Relaxed point defects in CoRhMnSb (P4/nmm)

Each is one defect in a periodic cell, named by the atoms that it adds and removes. Nearby atoms may have rearranged, and its site needn't be the most stable one. Unless it was free, the lattice is the bulk crystal's, which may come from another functional.

One Co vacancy (Co15Mn16Rh16Sb16, net moment 93 μB), relaxed in r2SCAN:
63
Lattice="0 8.6771 -6.1723 8.6771 0 -6.1723 0 -8.6771 -6.1723" pbc="T T T"
Rh 7.561 1.085 -15.402
Mn 7.592 -5.423 -13.783
Sb 5.418 -3.257 -13.829
Mn 7.593 -1.085 -13.783
Mn 3.254 -1.049 -13.761
Sb 5.353 1.085 -13.776
Mn 7.593 3.254 -13.783
Co 7.601 -7.592 -12.341
Co 7.592 -3.254 -12.345
Co 3.254 -3.245 -12.348
Co 5.445 -1.107 -12.345
Co 7.584 1.085 -12.341
Co 5.445 3.276 -12.345
Co 7.592 5.423 -12.345
Sb 7.589 -5.429 -10.86
Mn 5.423 -3.254 -10.906
Sb 7.596 -1.079 -10.86
Sb 3.254 -1.014 -10.914
Mn 1.12 1.085 -10.928
Mn 5.387 1.085 -10.928
Sb 3.254 3.184 -10.914
Sb 7.596 3.249 -10.86
Mn 5.423 5.423 -10.906
Sb 7.589 7.598 -10.86
Rh 1.092 -5.422 -9.255
Rh 5.416 -5.422 -9.255
Rh 7.592 -3.254 -9.258
Rh 3.254 -3.222 -9.287
Rh 1.083 -1.078 -9.262
Rh 5.425 -1.078 -9.262
Rh 1.083 3.247 -9.262
Rh 5.425 3.247 -9.262
Rh 3.254 5.392 -9.287
Rh 7.592 5.423 -9.258
Rh 5.416 7.591 -9.255
Rh 3.254 1.085 -9.221
Rh 7.624 1.085 -9.229
Sb 1.09 -3.251 -7.657
Sb 5.418 -3.251 -7.657
Sb 1.09 5.42 -7.657
Sb 1.155 -7.592 -7.603
Mn 3.254 -5.459 -7.588
Mn 3.254 -1.087 -7.611
Mn 7.592 -1.085 -7.611
Sb 1.077 1.085 -7.648
Sb 5.431 1.085 -7.648
Mn 3.254 3.257 -7.611
Co 1.063 -5.401 -6.172
Co 3.254 -3.263 -6.176
Co 1.084 -1.085 -6.172
Co 5.423 -1.085 -6.172
Co 3.254 1.085 -6.172
Co 1.084 3.254 -6.172
Co 5.423 3.254 -6.172
Co 1.063 7.57 -6.172
Mn 1.085 -3.254 -4.734
Sb 3.254 -1.092 -4.697
Mn 1.082 1.085 -4.734
Mn 5.426 1.085 -4.734
Sb 3.254 3.262 -4.697
Mn 1.085 5.423 -4.734
Rh 1.092 -1.086 -3.083
Rh 3.254 1.085 -3.124
